Relaxed surfaces of Sr2Nb5O9 (P4/mmm)

Miller indices refer to the conventional cell with roughly a = 4.1 Å, c = 12.0 Å. A slab's termination, or an adsorbate's site, needn't be the most stable one. Unless it was free, the lattice is the bulk crystal's, which may come from another functional.

A (001) slab with S added as an adsorbate (Nb20O36SSr8), relaxed in RPBE with the first 34 atoms held:
65
Lattice="8.3983 0 0 0 8.3983 0 0 0 27.6186" pbc="T T F"
O 2.1 1.635 6.657
O 6.299 1.635 6.657
O 2.1 6.763 6.657
O 6.299 6.763 6.657
Sr 0 0 6.757
Sr 4.199 0 6.757
Nb 2.1 2.143 8.422
Nb 6.299 2.143 8.422
Nb 2.1 6.255 8.422
Nb 6.299 6.255 8.422
O 2.1 4.199 8.54
O 6.299 4.199 8.54
O 0 2.047 8.573
O 4.199 2.047 8.573
O 0 6.352 8.573
O 4.199 6.352 8.573
O 2.1 0 8.798
O 6.299 0 8.798
O 2.1 2.1 10.484
O 6.299 2.1 10.484
O 2.1 6.299 10.484
O 6.299 6.299 10.484
Sr 0 0 10.582
Sr 4.199 0 10.582
Sr 0 4.199 10.582
Sr 4.199 4.199 10.582
O 2.1 0 12.476
O 6.299 0 12.476
O 0 2.1 12.476
O 4.199 2.1 12.476
O 2.1 4.199 12.476
O 6.299 4.199 12.476
O 0 6.299 12.476
O 4.199 6.299 12.476
Nb 2.1 2.097 12.552
Nb 6.299 2.093 12.554
Nb 2.1 6.302 12.553
Nb 6.299 6.296 12.556
Nb 2.1 -0.001 14.619
O 4.201 0.001 14.604
Nb 6.299 0.01 14.602
O 8.397 0.001 14.604
Nb 0.002 2.103 14.629
Nb 4.198 2.103 14.629
O 0 4.201 14.623
Nb 2.1 4.198 14.631
O 4.199 4.201 14.623
Nb 6.299 4.209 14.623
Nb 4.203 6.3 14.62
Nb 8.394 6.3 14.62
Nb 2.1 2.033 16.648
Nb 6.299 2.009 16.633
Nb 2.1 6.367 16.642
O 2.1 0.002 16.736
O 6.299 0.001 16.731
O 6.299 4.175 16.734
O 0.015 6.228 16.743
O 4.184 6.228 16.743
O 4.203 2.16 16.765
O 8.395 2.16 16.765
O 2.1 4.201 16.771
Nb 6.299 6.37 16.751
Sr 4.253 4.257 18.369
Sr 8.344 4.257 18.369
S 6.299 6.013 19.277
